Relaxed structures from a DFT study of a free-standing (001) film of 6 cation layers cut from polar orthorhombic (Pca21) ZrO2; polar axis c, 1×2 cell, with 1 × (F⁻ added on the positive face and O replaced by F on the negative face) per 53 Å² cell

They can include metastable forms, forms that only their symmetry keeps from distorting, and reference structures, such as a clean host or a free molecule. Many lattices were held, and may come from another functional. Learned potentials proposed many of the starting structures, and made any amorphous part.

A film (2 F, 47 O and 24 Zr atoms), relaxed in r2SCAN+rVV10:
73
Lattice="5.0622 0 0 0 10.5463 0 0 0 29.3" pbc="T T F"
F 2.549 4.337 6.993
O 2.418 1.227 7.131
O 0.023 9.378 7.309
O 0.034 3.471 7.418
O 4.9 6.444 7.617
Zr 3.439 2.624 8.086
Zr 0.999 4.976 8.198
Zr 1.181 0.139 8.254
Zr 4.157 8.062 8.485
O 4.844 1.469 9.194
O 2.569 9.313 9.159
O 2.375 6.615 9.341
O 2.524 3.885 9.48
O 2.316 1.346 9.723
O 0.111 9.495 9.85
O 0.104 4.334 10.034
O 4.785 7.097 10.246
Zr 3.76 0.247 10.666
Zr 3.55 5.448 10.695
Zr 1.466 8.108 10.693
Zr 1.272 2.747 10.898
O 0.156 0.955 11.901
O 2.771 9.385 11.866
O 2.597 4.088 12.02
O 2.307 6.72 12.004
O 2.635 1.455 12.198
O 0.389 8.741 12.489
O 0.277 3.429 12.559
O 4.637 5.939 12.608
Zr 3.812 7.78 13.223
Zr 1.424 10.478 13.28
Zr 1.271 5.145 13.352
Zr 3.719 2.635 13.45
O 2.744 9.139 14.447
O 2.636 3.855 14.649
O 2.344 6.519 14.577
O 5 1.794 14.741
O 2.48 1.207 14.77
O 0.322 9.767 14.886
O 4.796 7.203 14.987
O 0.241 4.416 15.091
Zr 3.705 5.459 15.772
Zr 1.419 8.169 15.767
Zr 3.902 0.187 15.887
Zr 1.297 2.669 16.076
O 0.376 0.96 17.016
O 2.76 9.469 17.039
O 2.423 6.845 17.147
O 2.733 4.213 17.202
O 4.879 6.135 17.337
O 2.759 1.547 17.434
O 0.356 8.911 17.537
O 0.293 3.557 17.74
Zr 3.968 7.733 18.325
Zr 1.374 5.39 18.365
Zr 1.443 10.534 18.475
Zr 3.722 2.828 18.694
O 5.01 1.334 19.485
O 2.84 6.375 19.645
O 2.954 9.086 19.557
O 2.165 3.896 19.722
O 0.349 6.859 19.703
O 2.486 1.231 20.125
O 0.514 9.502 20.287
O 4.669 3.847 20.53
Zr 1.771 7.866 20.766
Zr 4.025 0.057 20.93
Zr 1.042 2.469 21.097
Zr 3.093 4.945 21.287
F 2.8 9.382 22.099
O 4.981 1.225 22.161
O 2.332 6.58 22.157
O 2.152 3.582 22.307

A film (2 F, 47 O and 24 Zr atoms), relaxed in r2SCAN+rVV10:
73
Lattice="5.0622 0 0 0 10.5463 0 0 0 29.3" pbc="T T F"
F 2.51 4.287 6.991
O 2.369 1.178 7.067
O 0.032 9.282 7.266
O 0.009 3.439 7.463
O 4.919 6.378 7.557
Zr 3.393 2.559 8.048
Zr 1.169 0.065 8.198
Zr 0.99 4.933 8.226
Zr 4.172 7.981 8.454
O 4.763 1.323 9.063
O 2.595 9.279 9.138
O 2.434 6.589 9.316
O 2.571 3.852 9.493
O 2.256 1.31 9.666
O 0.12 9.418 9.832
O 0.144 4.25 10.095
O 4.88 6.986 10.154
Zr 3.756 0.212 10.589
Zr 3.597 5.418 10.687
Zr 1.497 8.068 10.662
Zr 1.354 2.725 10.937
O 2.8 9.341 11.843
O 0.191 0.914 11.856
O 2.674 4.059 12.05
O 2.358 6.69 11.975
O 2.714 1.427 12.098
O 4.698 5.926 12.543
O 0.411 8.665 12.484
O 0.402 3.339 12.676
Zr 1.436 10.399 13.195
Zr 3.823 7.715 13.265
Zr 3.737 2.62 13.414
Zr 1.314 5.19 13.352
O 2.438 6.476 14.544
O 2.752 9.127 14.464
O 2.39 1.219 14.571
O 2.731 3.87 14.705
O 4.833 1.86 14.938
O 0.324 9.848 14.892
O 4.841 7.176 15.004
O 0.302 4.563 15.051
Zr 3.749 0.154 15.792
Zr 1.401 8.146 15.806
Zr 1.33 2.803 15.861
Zr 3.733 5.456 15.953
O 2.602 6.949 16.967
O 2.686 9.518 17.09
O 2.378 1.545 17.158
O 4.839 0.828 17.41
O 0.195 3.461 17.401
O 2.63 4.209 17.415
O 0.342 8.773 17.546
O 4.921 6.119 17.567
Zr 3.806 7.811 18.34
Zr 3.803 2.445 18.391
Zr 1.336 10.542 18.492
Zr 1.097 4.986 18.655
O 2.37 6.495 19.462
O 2.757 9.07 19.592
O 2.614 1.175 19.738
O 0.071 1.581 19.734
O 4.541 4.07 19.716
O 4.873 6.849 20.212
O 0.304 9.581 20.18
O 2.006 4.065 20.492
Zr 1.513 7.922 20.772
Zr 3.887 0.16 20.933
Zr 3.487 5.468 21.096
Zr 0.434 2.966 21.278
F 2.502 9.579 22.037
O 2.371 6.768 22.098
O 4.668 1.376 22.239
O 4.557 4.333 22.309

A film (2 F, 47 O and 24 Zr atoms), relaxed in r2SCAN+rVV10:
73
Lattice="5.0622 0 0 0 10.5463 0 0 0 29.3" pbc="T T F"
O 2.238 1.197 7.022
O 2.396 4.227 7.078
O 5.002 9.315 7.223
F 4.995 3.487 7.412
O 4.969 6.435 7.514
Zr 3.211 2.625 7.967
Zr 1.085 0.076 8.171
Zr 1.154 5.103 8.261
Zr 4.143 7.988 8.41
O 4.709 1.374 8.985
O 2.53 9.272 9.103
O 2.436 6.567 9.278
O 2.197 1.341 9.628
O 2.592 3.847 9.587
O 0.055 9.44 9.794
O 0.143 4.28 9.996
O 4.869 7.002 10.139
Zr 3.732 0.275 10.529
Zr 1.468 8.115 10.643
Zr 3.619 5.404 10.698
Zr 1.304 2.766 10.916
O 0.162 0.948 11.801
O 2.783 9.402 11.802
O 2.345 6.737 11.944
O 2.661 1.466 12.115
O 2.608 4.11 12.069
O 0.405 8.728 12.422
O 0.277 3.437 12.569
O 4.664 5.962 12.568
Zr 3.811 7.805 13.179
Zr 1.439 10.477 13.18
Zr 3.691 2.654 13.424
Zr 1.275 5.174 13.355
O 2.742 9.163 14.394
O 2.363 6.554 14.534
O 2.452 1.223 14.69
O 2.646 3.876 14.661
O 4.95 1.874 14.766
O 0.313 9.814 14.802
O 4.808 7.236 14.944
O 0.263 4.482 15.088
Zr 1.415 8.215 15.72
Zr 3.899 0.227 15.826
Zr 3.705 5.493 15.754
Zr 1.29 2.707 16.059
O 0.375 0.976 16.981
O 2.761 9.513 16.994
O 2.414 6.89 17.104
O 2.735 4.265 17.196
O 4.867 6.175 17.315
O 2.758 1.596 17.382
O 0.356 8.943 17.483
O 0.289 3.59 17.714
Zr 1.368 5.436 18.337
Zr 3.96 7.783 18.281
Zr 1.441 0.025 18.434
Zr 3.707 2.871 18.667
O 5.008 1.382 19.449
O 2.951 9.132 19.517
O 2.835 6.423 19.609
O 2.151 3.944 19.698
O 0.342 6.91 19.669
O 2.486 1.283 20.081
O 0.51 9.549 20.236
O 4.657 3.89 20.502
Zr 1.766 7.913 20.728
Zr 4.022 0.103 20.887
Zr 1.035 2.515 21.063
Zr 3.083 4.991 21.258
O 4.979 1.263 22.124
O 2.321 6.628 22.123
F 2.792 9.433 22.056
O 2.143 3.626 22.278
